Relaxed point defects in RuTm4Cd3 (P4/mmm)

Each is one defect in a periodic cell, named by the atoms that it adds and removes. Nearby atoms may have rearranged, and its site needn't be the most stable one. Unless it was free, the lattice is the bulk crystal's, which may come from another functional.

One Tm vacancy (Cd24Ru8Tm31), relaxed in r2SCAN:
63
Lattice="6.9625 6.9625 0 -6.9625 6.9625 0 0 0 15.1917" pbc="T T T"
Ru -3.479 3.484 0.018
Ru -0.001 3.483 0.001
Ru 3.483 3.483 0.001
Ru -3.48 6.961 0.001
Ru -0.002 6.96 0.018
Ru 3.484 6.96 0.018
Ru 6.961 6.961 0.001
Ru -0.002 10.446 0.018
Tm -1.729 1.741 1.593
Tm 1.741 1.741 1.556
Tm -5.222 5.234 1.593
Tm -1.741 5.222 1.615
Tm 1.741 5.21 1.593
Tm 5.222 5.222 1.615
Tm -1.752 8.703 1.593
Tm 1.741 8.703 1.575
Cd 0.072 0.072 3.695
Cd 0.072 3.409 3.695
Cd 3.409 3.409 3.695
Cd -3.553 7.035 3.695
Cd 0.012 6.975 3.663
Cd 3.469 6.975 3.663
Cd 0.012 10.431 3.663
Cd 3.469 10.431 3.663
Tm -1.681 1.741 5.609
Tm -1.741 5.222 5.631
Tm 1.741 5.163 5.609
Tm 5.222 5.222 5.631
Tm -5.222 5.281 5.609
Tm -1.8 8.703 5.609
Tm 1.741 8.703 5.576
Cd 0.116 0.116 7.536
Cd 0.116 3.366 7.536
Cd 3.366 3.366 7.536
Cd -3.597 7.078 7.536
Cd 0.053 7.015 7.582
Cd 3.428 7.015 7.582
Cd 0.053 10.391 7.582
Cd 3.428 10.391 7.582
Tm -1.741 5.222 9.494
Tm 5.222 5.222 9.494
Tm -1.725 1.741 9.561
Tm 1.741 1.741 9.649
Tm -5.222 5.237 9.561
Tm 1.741 5.206 9.561
Tm -1.756 8.703 9.561
Tm 1.741 8.703 9.646
Cd -3.446 3.517 11.539
Cd -0.049 3.53 11.543
Cd 3.53 3.53 11.543
Cd -3.432 6.914 11.543
Cd -0.035 6.927 11.539
Cd 3.517 6.927 11.539
Cd 6.914 6.914 11.543
Cd -0.035 10.479 11.539
Tm 1.741 1.741 13.589
Tm 1.741 5.225 13.625
Tm -1.738 8.703 13.625
Tm 1.741 8.703 13.607
Tm 5.219 8.703 13.625
Tm 1.741 12.181 13.625
Tm -1.741 5.222 13.654
Tm 5.222 5.222 13.654
